Relaxed structures: Fm-3m LiBr(100) on Pnma CsPbBr3(010)

9 cells of LiBr(100) on 2 of CsPbBr3(010), with [01-1] along [101]; the film is strained by +3.3% and −2.7% in the plane and +0.2% along its normal. The learned potential PET-MAD placed the film on the substrate, for up to three pairs of terminations. DFT then relaxed up to 6 Å on each side of the interface, with the rest of the substrate held and the rest of the film rigid, and the same atoms of each slab alone.

The interface (111 Br, 16 Cs, 63 Li and 16 Pb atoms), relaxed in r2SCAN+rVV10:
206
Lattice="7.9385 8.429 0 -7.9385 8.429 0 0 0 53.76" pbc="T T F"
Br 3.622 4.257 6.812
Br -7.605 8.458 6.807
Br 0.334 8.458 6.807
Br 3.622 12.686 6.812
Cs -0.029 3.66 7.094
Cs -3.928 7.874 7.094
Cs 4.011 7.874 7.094
Cs -0.029 12.089 7.094
Br -1.514 5.88 9.416
Br -2.453 10.093 9.414
Br 5.485 10.093 9.414
Br -1.514 14.309 9.416
Pb 3.96 4.213 9.735
Pb -7.927 8.424 9.731
Pb 0.011 8.424 9.731
Pb 3.96 12.642 9.735
Br 1.503 2.573 10.204
Br -5.47 6.785 10.203
Br 2.468 6.785 10.203
Br 1.503 11.002 10.204
Br -3.457 4.184 12.766
Cs 0.179 4.796 12.766
Br -0.513 8.398 12.766
Br 7.426 8.398 12.766
Cs -4.148 9.011 12.766
Cs 3.791 9.011 12.766
Br -3.457 12.613 12.766
Cs 0.179 13.225 12.766
Br 1.507 2.561 15.297
Br -5.476 6.776 15.297
Br 2.463 6.776 15.297
Br 1.507 10.99 15.297
Pb 0 0 15.705
Pb -3.969 4.215 15.705
Pb 3.969 4.215 15.705
Pb 0 8.429 15.705
Br -1.507 5.868 16.113
Br -2.463 10.082 16.113
Br 5.476 10.082 16.113
Br -1.507 14.297 16.113
Cs -0.179 3.633 18.644
Br 3.457 4.245 18.644
Cs -3.791 7.847 18.644
Cs 4.148 7.847 18.644
Br -7.426 8.46 18.644
Br 0.513 8.46 18.644
Cs -0.179 12.062 18.644
Br 3.457 12.674 18.644
Br -1.507 5.868 21.175
Br -2.463 10.082 21.175
Br 5.476 10.082 21.175
Br -1.507 14.297 21.175
Pb 0 0 21.583
Pb -3.969 4.215 21.583
Pb 3.969 4.215 21.583
Pb 0 8.429 21.583
Br 1.507 2.561 21.992
Br -5.476 6.776 21.992
Br 2.463 6.776 21.992
Br 1.507 10.99 21.992
Br -3.44 4.338 24.547
Br -0.693 8.147 24.509
Cs 4.075 8.861 24.472
Cs 0.087 13.204 24.453
Br -0.109 0.456 24.617
Cs -4.212 8.984 24.591
Br -3.818 12.586 24.603
Cs 0.21 4.558 24.651
Br 1.722 10.803 26.474
Br 2.292 6.772 26.764
Br -5.723 6.696 26.942
Br -1.829 14.824 26.918
Pb 0.013 8.541 27.26
Br -2.148 10.549 27.322
Pb -3.983 4.285 27.37
Pb -0.012 0.149 27.479
Pb 4.009 4.446 27.488
Br 5.429 10.214 27.48
Br 1.619 2.675 27.578
Br -1.411 5.779 27.678
Li 1.568 2.788 30.333
Li -1.059 5.478 30.255
Br 1.643 5.586 30.527
Br -6.413 8.361 30.533
Br -1.009 8.422 30.525
Br 1.659 11.15 30.476
Br -3.767 5.569 30.553
Br 4.268 8.289 30.643
Br -3.728 11.243 30.621
Li -1.059 11.186 30.622
Br -1.06 13.963 30.59
Br -1.046 2.74 30.685
Li -3.701 8.339 30.669
Li 1.559 13.95 30.748
Li 1.648 8.29 30.839
Li 4.29 10.922 30.783
Li 4.259 5.612 30.933
Li 6.847 8.401 30.941
Li -1.019 2.864 33.308
Li -3.681 5.542 33.281
Li 1.56 5.478 33.255
Br -1.057 5.591 33.312
Li -1.049 8.342 33.304
Li -6.345 8.439 33.318
Br -3.703 8.371 33.302
Li -3.714 11.176 33.307
Br -1.041 11.167 33.321
Li 1.597 11.189 33.252
Li -1.035 13.942 33.301
Br 1.6 2.746 33.354
Br 4.236 5.555 33.43
Br 6.895 8.339 33.429
Br 1.595 8.374 33.377
Li 4.242 8.36 33.358
Br 4.239 11.168 33.366
Br 1.603 13.979 33.353
Br -1.05 2.746 36.071
Li 1.596 2.746 36.071
Br -3.697 5.555 36.071
Li -1.05 5.555 36.071
Br 1.596 5.555 36.071
Li 4.242 5.555 36.071
Br -6.343 8.365 36.071
Li -3.697 8.365 36.071
Br -1.05 8.365 36.071
Li 1.596 8.365 36.071
Br 4.242 8.365 36.071
Li 6.888 8.365 36.071
Br -3.697 11.175 36.071
Li -1.05 11.175 36.071
Br 1.596 11.175 36.071
Li 4.242 11.175 36.071
Br -1.05 13.984 36.071
Li 1.596 13.984 36.071
Li -1.05 2.746 38.798
Br 1.596 2.746 38.798
Li -3.697 5.555 38.798
Br -1.05 5.555 38.798
Li 1.596 5.555 38.798
Br 4.242 5.555 38.798
Li -6.343 8.365 38.798
Br -3.697 8.365 38.798
Li -1.05 8.365 38.798
Br 1.596 8.365 38.798
Li 4.242 8.365 38.798
Br 6.888 8.365 38.798
Li -3.697 11.175 38.798
Br -1.05 11.175 38.798
Li 1.596 11.175 38.798
Br 4.242 11.175 38.798
Li -1.05 13.984 38.798
Br 1.596 13.984 38.798
Br -1.05 2.746 41.524
Li 1.596 2.746 41.524
Br -3.697 5.555 41.524
Li -1.05 5.555 41.524
Br 1.596 5.555 41.524
Li 4.242 5.555 41.524
Br -6.343 8.365 41.524
Li -3.697 8.365 41.524
Br -1.05 8.365 41.524
Li 1.596 8.365 41.524
Br 4.242 8.365 41.524
Li 6.888 8.365 41.524
Br -3.697 11.175 41.524
Li -1.05 11.175 41.524
Br 1.596 11.175 41.524
Li 4.242 11.175 41.524
Br -1.05 13.984 41.524
Li 1.596 13.984 41.524
Br 1.597 2.742 44.205
Br -1.049 5.552 44.205
Br 4.243 5.552 44.205
Br -3.696 8.362 44.205
Br 1.597 8.362 44.205
Br 6.889 8.362 44.205
Br -1.049 11.171 44.205
Br 4.243 11.171 44.205
Br 1.597 13.981 44.205
Li -1.044 2.756 44.293
Li -3.69 5.565 44.293
Li 1.603 5.565 44.293
Li -6.336 8.375 44.293
Li -1.044 8.375 44.293
Li 4.249 8.375 44.293
Li -3.69 11.185 44.293
Li 1.603 11.185 44.293
Li -1.044 13.994 44.293
Li 1.597 2.75 46.764
Li -1.049 5.56 46.764
Li 4.243 5.56 46.764
Li -3.696 8.37 46.764
Li 1.597 8.37 46.764
Li 6.889 8.37 46.764
Li -1.049 11.179 46.764
Li 4.243 11.179 46.764
Li 1.597 13.989 46.764
Br -1.048 2.743 46.997
Br -3.695 5.553 46.997
Br 1.598 5.553 46.997
Br -6.341 8.363 46.997
Br -1.048 8.363 46.997
Br 4.244 8.363 46.997
Br -3.695 11.172 46.997
Br 1.598 11.172 46.997
Br -1.048 13.982 46.997

The strained slab of Fm-3m LiBr(100) alone (63 Br and 63 Li atoms), relaxed in r2SCAN+rVV10:
126
Lattice="7.9385 8.429 0 -7.9385 8.429 0 0 0 30.24" pbc="T T F"
Br -1.042 2.754 6.92
Br -3.695 5.547 6.918
Br 1.603 5.561 6.919
Br -6.33 8.376 6.918
Br -1.043 8.36 6.918
Br 4.253 8.364 6.921
Br -3.685 11.177 6.919
Br 1.599 11.172 6.918
Br -1.042 13.991 6.92
Li 1.611 2.778 7.161
Li -1.041 5.574 7.161
Li 4.242 5.581 7.16
Li -3.675 8.398 7.162
Li 1.595 8.409 7.161
Li 6.894 8.406 7.162
Li -1.041 11.234 7.163
Li 4.241 11.21 7.162
Li 1.607 14.04 7.164
Li -1.049 2.769 9.617
Li -3.69 5.561 9.622
Li 1.606 5.568 9.616
Li -6.336 8.385 9.616
Li -1.045 8.384 9.612
Li 4.245 8.376 9.612
Li -3.692 11.187 9.626
Li 1.597 11.184 9.616
Li -1.038 14.012 9.616
Br 1.599 2.754 9.719
Br -1.037 5.56 9.72
Br 4.259 5.568 9.717
Br -3.695 8.376 9.719
Br 1.598 8.371 9.719
Br 6.892 8.373 9.718
Br -1.048 11.181 9.719
Br 4.244 11.184 9.719
Br 1.608 13.991 9.719
Br -1.044 2.756 12.396
Li 1.602 2.755 12.396
Br -3.69 5.565 12.396
Li -1.044 5.565 12.396
Br 1.602 5.565 12.396
Li 4.248 5.565 12.396
Br -6.336 8.375 12.396
Li -3.69 8.375 12.396
Br -1.044 8.375 12.396
Li 1.602 8.375 12.396
Br 4.248 8.375 12.396
Li 6.894 8.375 12.396
Br -3.69 11.184 12.396
Li -1.044 11.184 12.396
Br 1.602 11.184 12.396
Li 4.248 11.184 12.396
Br -1.044 13.994 12.396
Li 1.602 13.994 12.396
Li -1.044 2.756 15.123
Br 1.602 2.755 15.123
Li -3.69 5.565 15.123
Br -1.044 5.565 15.123
Li 1.602 5.565 15.123
Br 4.248 5.565 15.123
Li -6.336 8.375 15.123
Br -3.69 8.375 15.123
Li -1.044 8.375 15.123
Br 1.602 8.375 15.123
Li 4.248 8.375 15.123
Br 6.894 8.375 15.123
Li -3.69 11.184 15.123
Br -1.044 11.184 15.123
Li 1.602 11.184 15.123
Br 4.248 11.184 15.123
Li -1.044 13.994 15.123
Br 1.602 13.994 15.123
Br -1.044 2.756 17.85
Li 1.602 2.755 17.85
Br -3.69 5.565 17.85
Li -1.044 5.565 17.85
Br 1.602 5.565 17.85
Li 4.248 5.565 17.85
Br -6.336 8.375 17.85
Li -3.69 8.375 17.85
Br -1.044 8.375 17.85
Li 1.602 8.375 17.85
Br 4.248 8.375 17.85
Li 6.894 8.375 17.85
Br -3.69 11.184 17.85
Li -1.044 11.184 17.85
Br 1.602 11.184 17.85
Li 4.248 11.184 17.85
Br -1.044 13.994 17.85
Li 1.602 13.994 17.85
Br 1.603 2.752 20.531
Br -1.043 5.562 20.531
Br 4.249 5.562 20.531
Br -3.689 8.372 20.531
Br 1.603 8.372 20.531
Br 6.896 8.372 20.531
Br -1.043 11.181 20.531
Br 4.249 11.181 20.531
Br 1.603 13.991 20.531
Li -1.037 2.766 20.619
Li -3.683 5.575 20.619
Li 1.609 5.575 20.619
Li -6.33 8.385 20.619
Li -1.037 8.385 20.619
Li 4.255 8.385 20.619
Li -3.683 11.195 20.619
Li 1.609 11.195 20.619
Li -1.037 14.004 20.619
Li 1.603 2.76 23.089
Li -1.043 5.57 23.089
Li 4.249 5.57 23.089
Li -3.689 8.38 23.089
Li 1.603 8.38 23.089
Li 6.896 8.38 23.089
Li -1.043 11.189 23.089
Li 4.249 11.189 23.089
Li 1.603 13.999 23.089
Br -1.042 2.753 23.323
Br -3.688 5.563 23.323
Br 1.604 5.563 23.323
Br -6.334 8.373 23.323
Br -1.042 8.373 23.323
Br 4.25 8.373 23.323
Br -3.688 11.182 23.323
Br 1.604 11.182 23.323
Br -1.042 13.992 23.323

The interface (111 Br, 16 Cs, 63 Li and 16 Pb atoms), relaxed in r2SCAN+rVV10:
206
Lattice="7.9385 8.429 0 -7.9385 8.429 0 0 0 53.76" pbc="T T F"
Br 1.505 2.503 6.671
Br -5.462 6.724 6.671
Br 2.477 6.724 6.671
Br 1.505 10.932 6.671
Pb 0.044 8.354 6.894
Pb -4.011 12.571 6.893
Pb 3.928 12.571 6.893
Pb 0.044 16.783 6.894
Br -1.63 5.936 7.459
Br -2.333 10.151 7.452
Br 5.606 10.151 7.452
Br -1.63 14.365 7.459
Br 3.457 4.221 9.724
Br -7.423 8.433 9.72
Br 0.515 8.433 9.72
Br 3.457 12.65 9.724
Cs -0.17 3.653 9.77
Cs -3.786 7.87 9.769
Cs 4.153 7.87 9.769
Cs -0.171 12.082 9.77
Br -1.507 5.868 12.316
Br -2.463 10.082 12.316
Br 5.476 10.082 12.316
Br -1.507 14.297 12.316
Pb 0 0 12.724
Pb -3.969 4.215 12.724
Pb 3.969 4.215 12.724
Pb 0 8.429 12.724
Br 1.507 2.561 13.133
Br -5.476 6.776 13.133
Br 2.463 6.776 13.133
Br 1.507 10.99 13.133
Br -3.457 4.184 15.663
Cs 0.179 4.796 15.663
Br -0.513 8.398 15.663
Br 7.426 8.398 15.663
Cs -4.148 9.011 15.663
Cs 3.791 9.011 15.663
Br -3.457 12.613 15.663
Cs 0.179 13.225 15.663
Br 1.507 2.561 18.195
Br -5.476 6.776 18.195
Br 2.463 6.776 18.195
Br 1.507 10.99 18.195
Pb 0 0 18.603
Pb -3.969 4.215 18.603
Pb 3.969 4.215 18.603
Pb 0 8.429 18.603
Br -1.507 5.868 19.011
Br -2.463 10.082 19.011
Br 5.476 10.082 19.011
Br -1.507 14.297 19.011
Cs -0.179 3.633 21.542
Br 3.457 4.245 21.542
Cs -3.791 7.847 21.542
Cs 4.148 7.847 21.542
Br -7.426 8.46 21.542
Br 0.513 8.46 21.542
Cs -0.179 12.062 21.542
Br 3.457 12.674 21.542
Br 5.526 10.134 24.036
Br -1.618 5.859 24.091
Br -2.483 10.106 24.14
Br -1.514 14.38 24.068
Pb 4 4.282 24.524
Pb -0.091 8.413 24.518
Pb 0.025 0.044 24.553
Br 2.281 6.635 24.551
Pb 3.919 12.61 24.557
Br 1.469 10.953 24.821
Br 1.611 2.509 24.885
Br -5.482 6.781 25.091
Cs 3.776 8.668 26.981
Cs 0.027 4.677 27.18
Cs 0.057 13.244 27.22
Br 4.27 4.629 27.419
Br -0.268 8.285 27.401
Cs -3.951 9.205 27.351
Br -3.594 3.82 27.526
Br 7.407 8.549 27.526
Li 7.064 8.92 30.115
Li 4.377 11.964 30.123
Br -0.886 3.305 30.549
Br 4.362 8.847 30.541
Br 1.692 6.085 30.565
Br -3.547 6.229 30.626
Br -6.141 8.926 30.645
Br 1.699 11.728 30.559
Br -0.889 14.453 30.624
Li 4.373 6.044 30.751
Br -3.564 11.639 30.786
Li 1.73 3.337 30.949
Li -0.917 6.272 30.937
Br -0.948 8.973 30.858
Li 1.712 8.982 30.865
Li 1.747 14.641 30.946
Li -0.922 11.712 31.008
Li -3.548 8.937 31.119
Li -0.961 3.21 33.333
Li 4.423 8.988 33.306
Li -3.549 6.022 33.422
Li 1.739 6.127 33.407
Br 4.369 6.101 33.406
Li -6.25 8.942 33.431
Br 1.767 8.917 33.446
Br 7.024 8.911 33.406
Li 1.776 11.729 33.384
Br 4.378 11.74 33.388
Li -0.93 14.622 33.397
Br 1.703 3.308 33.48
Br -0.906 6.103 33.471
Li -0.907 8.94 33.493
Br -0.887 11.75 33.524
Li -3.56 11.751 33.46
Br 1.736 14.537 33.466
Br -3.586 8.909 33.577
Br -0.914 3.301 36.18
Li 1.732 3.301 36.18
Br -3.56 6.111 36.18
Li -0.914 6.111 36.18
Br 1.732 6.111 36.18
Li 4.378 6.111 36.18
Br -6.206 8.92 36.18
Li -3.56 8.92 36.18
Br -0.914 8.92 36.18
Li 1.732 8.92 36.18
Br 4.378 8.92 36.18
Li 7.025 8.92 36.18
Br -3.56 11.73 36.18
Li -0.914 11.73 36.18
Br 1.732 11.73 36.18
Li 4.379 11.73 36.18
Br -0.914 14.54 36.18
Li 1.732 14.54 36.18
Li -0.914 3.301 38.907
Br 1.732 3.301 38.907
Li -3.56 6.111 38.907
Br -0.914 6.111 38.907
Li 1.732 6.111 38.907
Br 4.378 6.111 38.907
Li -6.206 8.92 38.907
Br -3.56 8.92 38.907
Li -0.914 8.92 38.907
Br 1.732 8.92 38.907
Li 4.378 8.92 38.907
Br 7.025 8.92 38.907
Li -3.56 11.73 38.907
Br -0.914 11.73 38.907
Li 1.732 11.73 38.907
Br 4.379 11.73 38.907
Li -0.914 14.54 38.907
Br 1.732 14.54 38.907
Br -0.914 3.301 41.633
Li 1.732 3.301 41.633
Br -3.56 6.111 41.633
Li -0.914 6.111 41.633
Br 1.732 6.111 41.633
Li 4.378 6.111 41.633
Br -6.206 8.92 41.633
Li -3.56 8.92 41.633
Br -0.914 8.92 41.633
Li 1.732 8.92 41.633
Br 4.378 8.92 41.633
Li 7.025 8.92 41.633
Br -3.56 11.73 41.633
Li -0.914 11.73 41.633
Br 1.732 11.73 41.633
Li 4.379 11.73 41.633
Br -0.914 14.54 41.633
Li 1.732 14.54 41.633
Br 1.733 3.298 44.314
Br -0.913 6.107 44.314
Br 4.38 6.107 44.314
Br -3.559 8.917 44.314
Br 1.733 8.917 44.314
Br 7.026 8.917 44.314
Br -0.913 11.727 44.314
Br 4.38 11.727 44.314
Br 1.733 14.536 44.314
Li -0.907 3.311 44.403
Li -3.553 6.121 44.403
Li 1.739 6.121 44.403
Li -6.199 8.931 44.403
Li -0.907 8.931 44.403
Li 4.385 8.931 44.403
Li -3.553 11.74 44.403
Li 1.739 11.74 44.403
Li -0.907 14.55 44.403
Li 1.733 3.306 46.873
Li -0.913 6.115 46.873
Li 4.38 6.115 46.873
Li -3.559 8.925 46.873
Li 1.733 8.925 46.873
Li 7.026 8.925 46.873
Li -0.913 11.735 46.873
Li 4.38 11.735 46.873
Li 1.733 14.544 46.873
Br -0.912 3.299 47.106
Br -3.558 6.108 47.106
Br 1.734 6.108 47.106
Br -6.204 8.918 47.106
Br -0.912 8.918 47.106
Br 4.38 8.918 47.106
Br -3.558 11.728 47.106
Br 1.734 11.728 47.106
Br -0.912 14.537 47.106
